Monoclinic Mg3YLu3Co2 from first principles

Mg3YLu3Co2 was derived from Mg3Y4Co2 (P2/m; itself a constructed crystal) by replacing 75% of the Y by Lu in an ordered pattern.

Method
r2SCAN: meta-GGA DFT (our DFT code), gave the structure
HSE06: hybrid DFT (our DFT code), relaxed for itself
PBEsol: plane-wave DFT (our DFT code), relaxed for itself

Computing times, on virtual CPUs of a shared AMD EPYC server
Method | k-points | One run
r2SCAN (our DFT code) | 4×8×4 | 2.5 min on 1 CPU
r2SCAN (VASP) | 4×8×4 | not given
PBEsol (our DFT code) | 4×8×4 | 89 s on 1 CPU
r2SCAN (our DFT code, second run) | 4×8×4 | 2.3 min on 2 CPUs
OFR2 (VASP) | 4×8×4 | not given
HSE06 (our DFT code) | 4×8×4 | 2.2 min on 6 CPUs
One run is the wall time to compute the 9-atom cell from scratch, at fixed geometry with those k-points, plus any analysis of its bands, orbitals and charges, which differs between methods.

The properties listed below are for a state with no moment on Co. HSE06 tends to make a metal's bands too wide and its moments too large, so a GGA is often nearer to measurement. The density of states is a broadened average over interpolated bands, and can be 20% or more from the value at the Fermi level itself.

Structure
The crystal is monoclinic (Pm). Its primitive cell in extended XYZ format, in Å:
9
Lattice="7.4398 0 -0.0102 0 3.596 0 -2.7531 0 7.6435" pbc="T T T"
Mg -0.01 1.798 0.053
Mg 0.799 1.798 3.757
Mg 3.871 1.798 3.808
Co 0.207 1.798 6.855
Co 4.514 1.798 0.796
Y -1.256 0 5.565
Lu 5.906 0 2.068
Lu 2.489 0 1.33
Lu 2.226 0 6.302

Properties
Property | Method and value
Formation energy (eV/atom) | r2SCAN gives −0.094, HSE06 gives −0.033, PBEsol gives −0.147
Volume per atom (Å³) | r2SCAN gives 22.71, HSE06 gives 23.08, PBEsol gives 22.03
Density of states within 0.4 eV of E_F (states/eV per atom) | r2SCAN gives 0.79, HSE06 gives 0.54, PBEsol gives 0.87

It has no band gap in r2SCAN, and the states at the Fermi level are mainly Lu d and Co d. It has none in HSE06 either.

Stability
At 0 K, the machine-learned potential PET-OMat-S finds no imaginary vibration in a supercell of 18 atoms. Its r2SCAN energy of mixing from Mg3Y4Co2 and Mg3Lu4Co2 in the P2/m structure is +6 meV/atom.